Relaxed surfaces of Pd5Se2 (C2/c)

Miller indices refer to the conventional cell with roughly a = 13.9 Å, b = 6.1 Å, c = 5.6 Å, beta = 93.3°. A slab's termination, or an adsorbate's site, needn't be the most stable one. Unless it was free, the lattice is the bulk crystal's, which may come from another functional.

A (111) slab with CO added as an adsorbate (1 C, 1 O, 60 Pd and 24 Se atoms), relaxed in RPBE with the first 42 atoms held:
86
Lattice="8.3481 0 0 3.8353 14.7679 0 0 0 26.0561" pbc="T T F"
Se 6.924 13.183 5.917
Se 6.146 5.463 5.966
Pd 4.916 14.63 6.549
Pd 6.756 7.69 6.618
Pd 3.979 0.626 6.658
Pd 9.258 12.88 7.039
Pd 5.037 11.832 7.143
Pd 8.319 5.326 7.226
Pd 6.73 0.821 7.355
Se 5.251 9.426 7.392
Se 8.547 2.591 7.548
Pd 6.159 3.598 7.548
Se 10.014 10.417 7.492
Pd 7.507 10.489 7.522
Pd 9.181 8.054 7.624
Se 11.544 13.398 7.846
Se 3.909 2.698 7.991
Pd 4.866 6.016 8.123
Se 2.249 6.12 8.059
Pd 6.857 13.398 8.436
Pd 1.924 1.218 8.789
Pd 3.488 8.376 8.756
Pd 6.626 8.185 9.348
Pd 4.834 0.781 9.4
Pd 1.4 4.037 9.458
Pd 3.318 11.421 9.458
Pd 7.275 2.405 9.808
Pd 7.21 5.413 9.83
Pd 9.193 9.789 9.808
Pd 9.128 12.797 9.83
Pd 4.737 3.781 10.18
Pd 6.654 11.165 10.18
Pd 9.64 6.963 10.346
Pd 11.558 14.347 10.346
Pd 4.606 6.7 11.088
Pd 6.523 14.084 11.088
Pd 1.282 1.849 11.375
Pd 3.199 9.233 11.375
Se 3.767 1.613 11.482
Se 2.705 5.032 11.463
Se 5.684 8.997 11.482
Se 4.623 12.416 11.463
Se 6.201 4.786 12.024
Se 8.122 12.202 11.982
Se 7.243 1.415 12.15
Se 9.129 8.789 12.085
Pd 10.562 11.831 12.083
Pd 8.679 4.612 12.234
Pd 9.213 14.463 12.384
Pd 7.243 7.111 12.496
Pd 2.082 6.915 13.218
Pd 7.115 10.081 13.299
Pd 4.034 14.242 13.306
Pd 5.394 2.618 13.482
Pd 2.744 0.96 13.625
Pd 2.752 3.886 13.647
Pd 4.689 8.393 13.696
Pd 4.478 11.423 13.728
Pd 8.585 2.492 14.047
Pd 5.131 5.606 14.052
Pd 7.019 12.99 14.139
Pd 10.391 9.763 14.157
Pd 10.163 12.64 14.684
Pd 7.887 5.081 14.961
Pd 4.928 0.226 15.079
Pd 7.03 7.737 15.295
Se 8.122 11.151 15.397
Se 9.591 7.753 15.534
Se 0.251 0.448 15.666
Pd 2.577 5.761 15.787
Pd 5.833 10.265 15.918
Se 1.825 3.423 15.971
Pd 4.339 3.439 16.114
Se 3.404 11.196 16.05
Pd 6.717 2.048 16.184
Pd 5.124 13.055 16.162
Pd 3.575 8.534 16.26
Pd 2.552 0.967 16.413
Pd 5.055 6.14 16.719
Se 6.631 4.348 16.941
Pd 10.731 14.044 16.997
Pd 7.913 13.162 17.08
Se 5.778 8.315 17.425
Se 4.866 0.833 17.492
C 7.717 12.386 18.824
O 7.592 11.923 19.873

A (111) slab (60 Pd and 24 Se atoms), relaxed in RPBE with the first 42 atoms held:
84
Lattice="8.3481 0 0 3.8353 14.7679 0 0 0 26.0561" pbc="T T F"
Se 6.924 13.183 5.917
Se 6.146 5.463 5.966
Pd 4.916 14.63 6.549
Pd 6.756 7.69 6.618
Pd 3.979 0.626 6.658
Pd 9.258 12.88 7.039
Pd 5.037 11.832 7.143
Pd 8.319 5.326 7.226
Pd 6.73 0.821 7.355
Se 5.251 9.426 7.392
Se 8.547 2.591 7.548
Pd 6.159 3.598 7.548
Se 10.014 10.417 7.492
Pd 7.507 10.489 7.522
Pd 9.181 8.054 7.624
Se 11.544 13.398 7.846
Se 3.909 2.698 7.991
Pd 4.866 6.016 8.123
Se 2.249 6.12 8.059
Pd 6.857 13.398 8.436
Pd 1.924 1.218 8.789
Pd 3.488 8.376 8.756
Pd 6.626 8.185 9.348
Pd 4.834 0.781 9.4
Pd 1.4 4.037 9.458
Pd 3.318 11.421 9.458
Pd 7.275 2.405 9.808
Pd 7.21 5.413 9.83
Pd 9.193 9.789 9.808
Pd 9.128 12.797 9.83
Pd 4.737 3.781 10.18
Pd 6.654 11.165 10.18
Pd 9.64 6.963 10.346
Pd 11.558 14.347 10.346
Pd 4.606 6.7 11.088
Pd 6.523 14.084 11.088
Pd 1.282 1.849 11.375
Pd 3.199 9.233 11.375
Se 3.767 1.613 11.482
Se 2.705 5.032 11.463
Se 5.684 8.997 11.482
Se 4.623 12.416 11.463
Se 6.209 4.821 12.021
Se 8.126 12.191 11.959
Se 9.138 8.8 12.093
Pd 10.563 11.809 12.078
Se 7.244 1.46 12.175
Pd 8.702 4.635 12.266
Pd 9.256 14.471 12.311
Pd 7.252 7.133 12.509
Pd 2.134 6.934 13.209
Pd 7.087 10.105 13.308
Pd 4.034 14.293 13.298
Pd 2.788 0.935 13.634
Pd 2.875 3.833 13.623
Pd 5.791 2.916 13.689
Pd 4.683 8.479 13.718
Pd 4.463 11.485 13.751
Pd 5.088 5.722 14.023
Pd 8.668 2.531 14.108
Pd 7.128 12.998 14.064
Pd 10.395 9.767 14.191
Pd 10.061 12.652 14.632
Pd 7.828 5.102 14.933
Pd 5.138 0.492 14.959
Pd 7.038 7.781 15.323
Se 9.61 7.694 15.515
Se 8.056 11.071 15.483
Se 0.438 0.471 15.686
Pd 2.652 5.721 15.755
Pd 5.753 10.258 15.948
Se 2.043 3.342 15.97
Se 3.373 11.34 16.067
Pd 5.267 13.047 16.145
Pd 4.513 3.431 16.152
Pd 3.556 8.497 16.278
Pd 2.765 0.918 16.447
Pd 6.939 2.025 16.397
Pd 5.116 6.137 16.736
Pd 8.028 13.205 16.742
Pd 10.914 13.943 16.914
Se 6.729 4.376 17
Se 5.078 0.618 17.531
Se 5.751 8.33 17.459

A (310) slab with OH added as an adsorbate (1 H, 1 O, 60 Pd and 24 Se atoms), relaxed in RPBE with the first 46 atoms held:
86
Lattice="11.264 0 0 5.1034 11.5699 0 0 0 24.3344" pbc="T T F"
Se 13.034 10.322 5.217
Se 10.043 7.2 5.516
Se 4.811 6.939 5.942
Se 7.315 11.202 5.894
Se 5.059 1.957 6.113
Pd 9.189 9.498 6.1
Se 9.37 1.743 6.162
Pd 14.749 9.007 6.219
Pd 11.913 8.498 6.347
Pd 6.3 8.931 6.314
Pd 16.133 11.429 6.338
Pd 11.282 11.346 6.548
Pd 13.931 6.406 7.056
Pd 1.728 1.706 7.247
Pd 3.925 3.779 7.33
Pd 8.393 7.141 7.339
Pd 7.177 2.188 7.372
Pd 9.419 3.86 7.387
Pd 11.112 6.031 7.408
Se 12.818 4.278 7.9
Pd 5.728 6.983 8.244
Pd 4.323 1.077 8.313
Se 7.345 4.923 8.303
Pd 13.2 10.23 8.252
Pd 7.57 10.419 8.293
Pd 9.733 1.006 8.482
Pd 10.389 9.72 8.646
Pd 4.795 9.702 8.657
Pd 5.489 3.577 9.596
Pd 11.121 3.577 9.596
Pd 3.695 5.87 9.649
Pd 9.327 5.87 9.649
Se 8.541 8.461 9.711
Se 14.173 8.461 9.711
Pd 1.057 0.652 9.754
Pd 6.689 0.652 9.754
Pd 2.673 3.085 9.967
Pd 8.305 3.085 9.967
Se 4.482 1.604 10.848
Se 10.114 1.604 10.848
Pd 6.334 9.249 10.928
Pd 11.966 9.249 10.928
Pd 8.976 10.692 10.906
Pd 14.608 10.692 10.906
Se 5.725 6.767 10.987
Se 11.357 6.767 10.987
Pd 13.104 5.218 11.623
Pd 7.472 5.205 11.937
Pd 8.885 7.727 11.971
Pd 6.662 2.446 12.056
Pd 12.153 2.498 12.11
Pd 4.627 4.758 12.12
Pd 14.557 7.701 12.081
Se 6.794 11.47 12.105
Se 12.43 11.496 12.064
Pd 10.365 4.852 12.318
Pd 4.981 10.237 13.174
Pd 10.544 10.391 13.217
Pd 11.257 7.627 13.35
Se 2.758 3.595 13.406
Pd 4.507 1.496 13.489
Pd 5.9 7.373 13.477
Pd 13.454 9.826 13.54
Pd 7.857 9.666 13.655
Se 8.608 4.191 13.958
Pd 6.097 4.058 14.349
Se 3.492 6.688 14.398
Pd 10.658 2.874 14.505
Pd 12.417 5.234 14.468
Pd 8.515 6.657 14.543
Pd 1.971 1.707 14.741
Pd 7.891 1.94 14.661
Pd 9.692 0.069 15.353
Pd 4.275 8.778 15.459
Se 5.651 1.78 15.647
Pd 12.87 7.968 15.608
Se 6.838 8.378 15.572
Pd 10.059 8.892 15.63
Pd 11.924 11.032 15.617
Pd 9.079 11.478 15.65
Se 10.738 6.571 15.708
Pd 6.274 10.829 15.672
Se 11.434 1.432 16.368
Se 13.78 9.939 16.789
O 9.075 10.048 17.226
H 9.754 10.35 17.855

A (310) slab with OH added as an adsorbate (1 H, 1 O, 60 Pd and 24 Se atoms), relaxed in RPBE with the first 46 atoms held:
86
Lattice="11.264 0 0 5.1034 11.5699 0 0 0 24.3344" pbc="T T F"
Se 13.034 10.322 5.217
Se 10.043 7.2 5.516
Se 4.811 6.939 5.942
Se 7.315 11.202 5.894
Se 5.059 1.957 6.113
Pd 9.189 9.498 6.1
Se 9.37 1.743 6.162
Pd 14.749 9.007 6.219
Pd 11.913 8.498 6.347
Pd 6.3 8.931 6.314
Pd 16.133 11.429 6.338
Pd 11.282 11.346 6.548
Pd 13.931 6.406 7.056
Pd 1.728 1.706 7.247
Pd 3.925 3.779 7.33
Pd 8.393 7.141 7.339
Pd 7.177 2.188 7.372
Pd 9.419 3.86 7.387
Pd 11.112 6.031 7.408
Se 12.818 4.278 7.9
Pd 5.728 6.983 8.244
Pd 4.323 1.077 8.313
Se 7.345 4.923 8.303
Pd 13.2 10.23 8.252
Pd 7.57 10.419 8.293
Pd 9.733 1.006 8.482
Pd 10.389 9.72 8.646
Pd 4.795 9.702 8.657
Pd 5.489 3.577 9.596
Pd 11.121 3.577 9.596
Pd 3.695 5.87 9.649
Pd 9.327 5.87 9.649
Se 8.541 8.461 9.711
Se 14.173 8.461 9.711
Pd 1.057 0.652 9.754
Pd 6.689 0.652 9.754
Pd 2.673 3.085 9.967
Pd 8.305 3.085 9.967
Se 4.482 1.604 10.848
Se 10.114 1.604 10.848
Pd 6.334 9.249 10.928
Pd 11.966 9.249 10.928
Pd 8.976 10.692 10.906
Pd 14.608 10.692 10.906
Se 5.725 6.767 10.987
Se 11.357 6.767 10.987
Pd 13.244 5.393 11.749
Pd 7.506 5.264 11.985
Pd 9.123 7.719 12.05
Pd 3.71 7.924 11.995
Pd 6.489 2.504 12.077
Pd 12.14 2.496 12.12
Pd 10.358 4.753 12.139
Se 12.393 11.427 12.127
Se 6.813 11.522 12.081
Pd 4.679 5.164 12.678
Pd 10.561 10.097 13.221
Pd 4.881 10.486 13.161
Pd 3.928 0.878 13.3
Se 2.766 3.579 13.316
Se 8.489 3.331 13.426
Pd 11.652 7.373 13.393
Pd 7.677 9.642 13.536
Pd 13.451 9.665 13.599
Pd 7.1 6.809 14.325
Pd 12.218 4.744 14.427
Pd 6.838 0.892 14.481
Pd 10.519 2.48 14.512
Pd 14.099 6.91 14.502
Pd 6.314 3.752 14.651
Pd 9.325 5.307 14.693
Pd 9.541 8.174 14.985
Se 4.997 5.857 15.115
Pd 5.022 8.472 15.099
Pd 2.122 2.03 15.188
Pd 14.737 11.458 15.389
Se 4.744 1.852 15.475
Pd 6.331 10.984 15.61
Pd 9.176 11.014 15.724
Se 11.171 6.498 15.798
Pd 11.775 9.989 15.813
Se 7.38 8.761 15.975
Se 14.048 9.133 15.964
Se 11.328 1.372 16.507
O 10.453 10.436 17.396
H 10.758 11.267 17.803

A (310) slab (60 Pd and 24 Se atoms), relaxed in RPBE with the first 46 atoms held:
84
Lattice="11.264 0 0 5.1034 11.5699 0 0 0 24.3344" pbc="T T F"
Se 13.034 10.322 5.217
Se 10.043 7.2 5.516
Se 4.811 6.939 5.942
Se 7.315 11.202 5.894
Se 5.059 1.957 6.113
Pd 9.189 9.498 6.1
Se 9.37 1.743 6.162
Pd 14.749 9.007 6.219
Pd 11.913 8.498 6.347
Pd 6.3 8.931 6.314
Pd 16.133 11.429 6.338
Pd 11.282 11.346 6.548
Pd 13.931 6.406 7.056
Pd 1.728 1.706 7.247
Pd 3.925 3.779 7.33
Pd 8.393 7.141 7.339
Pd 7.177 2.188 7.372
Pd 9.419 3.86 7.387
Pd 11.112 6.031 7.408
Se 12.818 4.278 7.9
Pd 5.728 6.983 8.244
Pd 4.323 1.077 8.313
Se 7.345 4.923 8.303
Pd 13.2 10.23 8.252
Pd 7.57 10.419 8.293
Pd 9.733 1.006 8.482
Pd 10.389 9.72 8.646
Pd 4.795 9.702 8.657
Pd 5.489 3.577 9.596
Pd 11.121 3.577 9.596
Pd 3.695 5.87 9.649
Pd 9.327 5.87 9.649
Se 8.541 8.461 9.711
Se 14.173 8.461 9.711
Pd 1.057 0.652 9.754
Pd 6.689 0.652 9.754
Pd 2.673 3.085 9.967
Pd 8.305 3.085 9.967
Se 4.482 1.604 10.848
Se 10.114 1.604 10.848
Pd 6.334 9.249 10.928
Pd 11.966 9.249 10.928
Pd 8.976 10.692 10.906
Pd 14.608 10.692 10.906
Se 5.725 6.767 10.987
Se 11.357 6.767 10.987
Pd 13.23 5.363 11.754
Pd 7.496 5.256 11.997
Pd 9.108 7.7 12.046
Pd 3.751 7.929 11.997
Pd 6.499 2.501 12.073
Pd 12.143 2.49 12.125
Pd 10.344 4.737 12.134
Se 12.368 11.415 12.125
Se 6.82 11.516 12.091
Pd 4.664 5.139 12.658
Pd 10.491 10.08 13.186
Pd 4.866 10.499 13.157
Pd 3.997 0.954 13.285
Se 2.758 3.542 13.362
Pd 11.599 7.363 13.412
Se 8.461 3.347 13.451
Pd 7.604 9.565 13.527
Pd 13.466 9.644 13.524
Pd 7.076 6.799 14.348
Pd 12.184 4.725 14.423
Pd 6.778 0.843 14.455
Pd 10.499 2.453 14.501
Pd 14.074 6.887 14.465
Pd 6.257 3.694 14.665
Pd 9.323 5.322 14.688
Pd 9.515 8.18 15.048
Se 4.972 5.827 15.084
Pd 4.969 8.456 15.104
Pd 2.089 1.962 15.202
Pd 14.656 11.438 15.381
Se 4.73 1.727 15.604
Pd 9.078 10.942 15.608
Pd 6.24 10.958 15.594
Pd 11.671 9.93 15.684
Se 11.165 6.506 15.816
Se 13.963 9.108 15.932
Se 7.344 8.772 16.008
Se 11.261 1.342 16.513

A (310) slab with O2H added as an adsorbate (1 H, 2 O, 60 Pd and 24 Se atoms), relaxed in RPBE with the first 46 atoms held:
87
Lattice="11.264 0 0 5.1034 11.5699 0 0 0 24.3344" pbc="T T F"
Se 13.034 10.322 5.217
Se 10.043 7.2 5.516
Se 4.811 6.939 5.942
Se 7.315 11.202 5.894
Se 5.059 1.957 6.113
Pd 9.189 9.498 6.1
Se 9.37 1.743 6.162
Pd 14.749 9.007 6.219
Pd 11.913 8.498 6.347
Pd 6.3 8.931 6.314
Pd 16.133 11.429 6.338
Pd 11.282 11.346 6.548
Pd 13.931 6.406 7.056
Pd 1.728 1.706 7.247
Pd 3.925 3.779 7.33
Pd 8.393 7.141 7.339
Pd 7.177 2.188 7.372
Pd 9.419 3.86 7.387
Pd 11.112 6.031 7.408
Se 12.818 4.278 7.9
Pd 5.728 6.983 8.244
Pd 4.323 1.077 8.313
Se 7.345 4.923 8.303
Pd 13.2 10.23 8.252
Pd 7.57 10.419 8.293
Pd 9.733 1.006 8.482
Pd 10.389 9.72 8.646
Pd 4.795 9.702 8.657
Pd 5.489 3.577 9.596
Pd 11.121 3.577 9.596
Pd 3.695 5.87 9.649
Pd 9.327 5.87 9.649
Se 8.541 8.461 9.711
Se 14.173 8.461 9.711
Pd 1.057 0.652 9.754
Pd 6.689 0.652 9.754
Pd 2.673 3.085 9.967
Pd 8.305 3.085 9.967
Se 4.482 1.604 10.848
Se 10.114 1.604 10.848
Pd 6.334 9.249 10.928
Pd 11.966 9.249 10.928
Pd 8.976 10.692 10.906
Pd 14.608 10.692 10.906
Se 5.725 6.767 10.987
Se 11.357 6.767 10.987
Pd 7.467 5.151 11.723
Pd 13.134 5.259 11.673
Pd 9.227 7.745 12.033
Pd 3.659 7.833 12.035
Se 1.715 0.016 12.1
Pd 6.542 2.432 12.143
Pd 12.15 2.55 12.116
Pd 10.275 4.771 12.105
Se 12.438 11.526 12.07
Pd 4.651 4.664 12.161
Pd 10.632 10.303 13.18
Pd 4.989 10.368 13.206
Pd 6.496 7.335 13.33
Pd 11.837 7.445 13.359
Pd 7.901 9.782 13.453
Se 2.754 3.621 13.566
Se 8.394 3.701 13.591
Pd 13.518 9.701 13.563
Pd 3.022 6.044 14.198
Pd 10.312 2.317 14.354
Pd 4.795 2.444 14.367
Pd 11.832 4.647 14.368
Pd 9.07 6.081 14.414
Pd 6.367 4.82 14.527
Pd 1.905 1.49 14.557
Pd 7.52 1.699 14.823
Pd 4.452 8.278 14.979
Pd 9.856 8.662 15.218
Se 7.422 8.242 15.43
Pd 14.683 11.375 15.465
Se 11.166 6.617 15.624
Pd 11.803 10.71 15.65
Pd 9.021 11.32 15.557
Pd 6.264 10.533 15.686
Se 4.737 5.981 15.876
Se 13.716 9.226 16.031
Se 11.376 1.206 16.237
Se 5.639 1.276 16.335
O 7.906 10.756 17.311
H 1.942 0.687 18.138
O 2.72 0.142 18.388

A (310) slab with O2H added as an adsorbate (1 H, 2 O, 60 Pd and 24 Se atoms), relaxed in RPBE with the first 46 atoms held:
87
Lattice="11.264 0 0 5.1034 11.5699 0 0 0 24.3344" pbc="T T F"
Se 13.034 10.322 5.217
Se 10.043 7.2 5.516
Se 4.811 6.939 5.942
Se 7.315 11.202 5.894
Se 5.059 1.957 6.113
Pd 9.189 9.498 6.1
Se 9.37 1.743 6.162
Pd 14.749 9.007 6.219
Pd 11.913 8.498 6.347
Pd 6.3 8.931 6.314
Pd 16.133 11.429 6.338
Pd 11.282 11.346 6.548
Pd 13.931 6.406 7.056
Pd 1.728 1.706 7.247
Pd 3.925 3.779 7.33
Pd 8.393 7.141 7.339
Pd 7.177 2.188 7.372
Pd 9.419 3.86 7.387
Pd 11.112 6.031 7.408
Se 12.818 4.278 7.9
Pd 5.728 6.983 8.244
Pd 4.323 1.077 8.313
Se 7.345 4.923 8.303
Pd 13.2 10.23 8.252
Pd 7.57 10.419 8.293
Pd 9.733 1.006 8.482
Pd 10.389 9.72 8.646
Pd 4.795 9.702 8.657
Pd 5.489 3.577 9.596
Pd 11.121 3.577 9.596
Pd 3.695 5.87 9.649
Pd 9.327 5.87 9.649
Se 8.541 8.461 9.711
Se 14.173 8.461 9.711
Pd 1.057 0.652 9.754
Pd 6.689 0.652 9.754
Pd 2.673 3.085 9.967
Pd 8.305 3.085 9.967
Se 4.482 1.604 10.848
Se 10.114 1.604 10.848
Pd 6.334 9.249 10.928
Pd 11.966 9.249 10.928
Pd 8.976 10.692 10.906
Pd 14.608 10.692 10.906
Se 5.725 6.767 10.987
Se 11.357 6.767 10.987
Pd 7.51 5.23 11.73
Pd 13.147 5.183 11.713
Se 7.344 0.01 12.029
Pd 3.545 7.743 12.015
Pd 9.345 7.858 12.04
Pd 12.153 2.482 12.119
Pd 4.652 4.675 12.079
Se 6.792 11.517 12.097
Pd 6.548 2.466 12.173
Pd 10.436 4.848 12.425
Pd 4.98 10.234 13.145
Pd 10.57 10.473 13.146
Pd 12.133 7.253 13.396
Pd 6.119 7.457 13.39
Pd 13.447 9.766 13.403
Se 2.681 3.663 13.618
Se 8.403 3.745 13.568
Pd 7.863 9.675 13.554
Pd 8.583 6.198 14.228
Pd 3.486 6.037 14.295
Pd 4.663 2.371 14.354
Pd 10.421 2.583 14.376
Pd 6.193 4.7 14.403
Pd 1.838 1.55 14.704
Pd 7.501 1.85 14.861
Pd 12.063 4.856 14.883
Pd 10.135 8.392 15
Pd 4.062 8.673 15.224
Pd 14.626 11.389 15.255
Pd 9.033 11.395 15.434
Se 12.864 8.495 15.487
Se 5.44 6.676 15.649
Pd 6.077 10.627 15.639
Pd 11.913 10.794 15.586
Se 10.25 6.103 15.94
Se 8.06 9.252 16.034
Se 11.177 1.215 16.252
Se 5.634 1.3 16.342
O 12.745 4.289 16.778
O 13.341 5.34 17.533
H 12.611 5.603 18.132

A (310) slab (60 Pd and 24 Se atoms), relaxed in RPBE with the first 46 atoms held:
84
Lattice="11.264 0 0 5.1034 11.5699 0 0 0 24.3344" pbc="T T F"
Se 13.034 10.322 5.217
Se 10.043 7.2 5.516
Se 4.811 6.939 5.942
Se 7.315 11.202 5.894
Se 5.059 1.957 6.113
Pd 9.189 9.498 6.1
Se 9.37 1.743 6.162
Pd 14.749 9.007 6.219
Pd 11.913 8.498 6.347
Pd 6.3 8.931 6.314
Pd 16.133 11.429 6.338
Pd 11.282 11.346 6.548
Pd 13.931 6.406 7.056
Pd 1.728 1.706 7.247
Pd 3.925 3.779 7.33
Pd 8.393 7.141 7.339
Pd 7.177 2.188 7.372
Pd 9.419 3.86 7.387
Pd 11.112 6.031 7.408
Se 12.818 4.278 7.9
Pd 5.728 6.983 8.244
Pd 4.323 1.077 8.313
Se 7.345 4.923 8.303
Pd 13.2 10.23 8.252
Pd 7.57 10.419 8.293
Pd 9.733 1.006 8.482
Pd 10.389 9.72 8.646
Pd 4.795 9.702 8.657
Pd 5.489 3.577 9.596
Pd 11.121 3.577 9.596
Pd 3.695 5.87 9.649
Pd 9.327 5.87 9.649
Se 8.541 8.461 9.711
Se 14.173 8.461 9.711
Pd 1.057 0.652 9.754
Pd 6.689 0.652 9.754
Pd 2.673 3.085 9.967
Pd 8.305 3.085 9.967
Se 4.482 1.604 10.848
Se 10.114 1.604 10.848
Pd 6.334 9.249 10.928
Pd 11.966 9.249 10.928
Pd 8.976 10.692 10.906
Pd 14.608 10.692 10.906
Se 5.725 6.767 10.987
Se 11.357 6.767 10.987
Pd 7.496 5.227 11.726
Pd 13.12 5.183 11.699
Pd 3.566 7.75 12.021
Pd 9.286 7.8 12.045
Se 12.428 11.567 12.037
Pd 4.645 4.71 12.091
Se 6.801 11.515 12.076
Pd 12.185 2.437 12.158
Pd 6.518 2.469 12.184
Pd 10.337 4.727 12.222
Pd 5.001 10.247 13.148
Pd 10.595 10.374 13.152
Pd 6.187 7.447 13.388
Pd 12.115 7.353 13.353
Pd 13.494 9.797 13.421
Se 2.745 3.694 13.604
Se 8.396 3.699 13.562
Pd 7.875 9.698 13.554
Pd 8.66 6.098 14.247
Pd 4.679 2.375 14.427
Pd 10.431 2.583 14.406
Pd 6.2 4.696 14.4
Pd 3.481 6.075 14.353
Pd 12.056 4.872 14.593
Pd 7.513 1.788 14.844
Pd 1.863 1.755 14.911
Pd 10.092 8.34 15.02
Pd 4.138 8.703 15.24
Pd 14.655 11.408 15.287
Pd 9.048 11.411 15.439
Se 12.953 8.448 15.484
Pd 6.128 10.739 15.624
Pd 11.922 10.728 15.586
Se 5.485 6.675 15.65
Se 10.402 6.035 15.901
Se 8.056 9.278 16.027
Se 11.159 1.272 16.334
Se 5.68 1.253 16.372

A (310) slab with OH added as an adsorbate (1 H, 1 O, 60 Pd and 24 Se atoms), relaxed in RPBE with the first 46 atoms held:
86
Lattice="11.264 0 0 5.1034 11.5699 0 0 0 24.3344" pbc="T T F"
Se 13.034 10.322 5.217
Se 10.043 7.2 5.516
Se 4.811 6.939 5.942
Se 7.315 11.202 5.894
Se 5.059 1.957 6.113
Pd 9.189 9.498 6.1
Se 9.37 1.743 6.162
Pd 14.749 9.007 6.219
Pd 11.913 8.498 6.347
Pd 6.3 8.931 6.314
Pd 16.133 11.429 6.338
Pd 11.282 11.346 6.548
Pd 13.931 6.406 7.056
Pd 1.728 1.706 7.247
Pd 3.925 3.779 7.33
Pd 8.393 7.141 7.339
Pd 7.177 2.188 7.372
Pd 9.419 3.86 7.387
Pd 11.112 6.031 7.408
Se 12.818 4.278 7.9
Pd 5.728 6.983 8.244
Pd 4.323 1.077 8.313
Se 7.345 4.923 8.303
Pd 13.2 10.23 8.252
Pd 7.57 10.419 8.293
Pd 9.733 1.006 8.482
Pd 10.389 9.72 8.646
Pd 4.795 9.702 8.657
Pd 5.489 3.577 9.596
Pd 11.121 3.577 9.596
Pd 3.695 5.87 9.649
Pd 9.327 5.87 9.649
Se 8.541 8.461 9.711
Se 14.173 8.461 9.711
Pd 1.057 0.652 9.754
Pd 6.689 0.652 9.754
Pd 2.673 3.085 9.967
Pd 8.305 3.085 9.967
Se 4.482 1.604 10.848
Se 10.114 1.604 10.848
Pd 6.334 9.249 10.928
Pd 11.966 9.249 10.928
Pd 8.976 10.692 10.906
Pd 14.608 10.692 10.906
Se 5.725 6.767 10.987
Se 11.357 6.767 10.987
Pd 13.126 5.211 11.62
Pd 7.41 5.171 11.713
Pd 3.638 7.79 12.021
Pd 9.32 7.791 12.047
Se 12.419 11.493 12.025
Pd 6.67 2.4 12.148
Pd 10.214 4.719 12.113
Se 6.762 11.494 12.076
Pd 12.268 2.567 12.226
Pd 4.121 3.73 12.256
Pd 12.151 7.27 13.325
Pd 5.02 10.216 13.267
Pd 10.529 10.526 13.28
Pd 13.454 9.747 13.417
Pd 6.211 7.349 13.496
Pd 7.901 9.715 13.479
Se 8.474 3.529 13.608
Pd 3.305 5.761 13.991
Pd 4.729 1.759 14.231
Se 2.631 3.222 14.171
Pd 6.112 4.406 14.163
Pd 11.867 4.641 14.315
Pd 8.61 5.945 14.309
Pd 10.429 2.185 14.387
Pd 1.782 0.92 14.51
Pd 7.519 1.618 14.908
Pd 10.153 8.248 14.964
Pd 3.996 8.368 15.052
Se 7.689 8.157 15.395
Pd 14.643 11.144 15.387
Se 5.127 6.188 15.499
Se 12.837 8.348 15.516
Pd 11.938 10.607 15.674
Pd 9.004 10.938 15.749
Se 10.507 5.926 15.842
Pd 6.118 10.176 15.916
Se 11.272 0.907 16.313
Se 5.591 1.012 16.377
O 7.66 10.568 17.42
H 7.44 11.416 17.845

A (310) slab with OH added as an adsorbate (1 H, 1 O, 60 Pd and 24 Se atoms), relaxed in RPBE with the first 46 atoms held:
86
Lattice="11.264 0 0 5.1034 11.5699 0 0 0 24.3344" pbc="T T F"
Se 13.034 10.322 5.217
Se 10.043 7.2 5.516
Se 4.811 6.939 5.942
Se 7.315 11.202 5.894
Se 5.059 1.957 6.113
Pd 9.189 9.498 6.1
Se 9.37 1.743 6.162
Pd 14.749 9.007 6.219
Pd 11.913 8.498 6.347
Pd 6.3 8.931 6.314
Pd 16.133 11.429 6.338
Pd 11.282 11.346 6.548
Pd 13.931 6.406 7.056
Pd 1.728 1.706 7.247
Pd 3.925 3.779 7.33
Pd 8.393 7.141 7.339
Pd 7.177 2.188 7.372
Pd 9.419 3.86 7.387
Pd 11.112 6.031 7.408
Se 12.818 4.278 7.9
Pd 5.728 6.983 8.244
Pd 4.323 1.077 8.313
Se 7.345 4.923 8.303
Pd 13.2 10.23 8.252
Pd 7.57 10.419 8.293
Pd 9.733 1.006 8.482
Pd 10.389 9.72 8.646
Pd 4.795 9.702 8.657
Pd 5.489 3.577 9.596
Pd 11.121 3.577 9.596
Pd 3.695 5.87 9.649
Pd 9.327 5.87 9.649
Se 8.541 8.461 9.711
Se 14.173 8.461 9.711
Pd 1.057 0.652 9.754
Pd 6.689 0.652 9.754
Pd 2.673 3.085 9.967
Pd 8.305 3.085 9.967
Se 4.482 1.604 10.848
Se 10.114 1.604 10.848
Pd 6.334 9.249 10.928
Pd 11.966 9.249 10.928
Pd 8.976 10.692 10.906
Pd 14.608 10.692 10.906
Se 5.725 6.767 10.987
Se 11.357 6.767 10.987
Pd 7.465 5.196 11.739
Pd 13.143 5.248 11.741
Pd 12.192 2.528 12.043
Pd 9.264 7.705 12.04
Pd 3.514 7.818 12.011
Pd 4.593 4.657 12.099
Se 6.874 11.5 12.058
Se 12.379 11.532 12.055
Pd 10.314 4.791 12.245
Pd 6.554 2.439 12.288
Pd 10.596 10.199 13.152
Pd 5.031 10.409 13.304
Pd 5.986 7.339 13.387
Pd 12.029 7.409 13.362
Pd 7.839 9.593 13.422
Pd 13.516 9.883 13.501
Se 2.643 3.534 13.614
Se 8.391 3.778 13.597
Pd 10.365 2.383 14.069
Pd 3.343 6.1 14.317
Pd 1.742 0.986 14.37
Pd 4.544 2.191 14.419
Pd 6.069 4.581 14.433
Pd 8.396 6.235 14.382
Pd 11.977 4.794 14.527
Pd 7.404 1.972 15.056
Pd 10.139 8.333 15.261
Pd 4.123 8.702 15.306
Pd 9.499 0.055 15.444
Pd 9.05 11.11 15.426
Se 12.933 8.418 15.463
Pd 11.884 10.705 15.606
Se 5.341 6.532 15.746
Se 5.592 10.803 15.722
Se 10.318 5.934 15.802
Pd 6.958 8.464 15.77
Se 5.502 1.14 16.399
O 8.883 1.665 16.68
Se 8.837 9.304 17.046
H 8.398 1.242 17.413
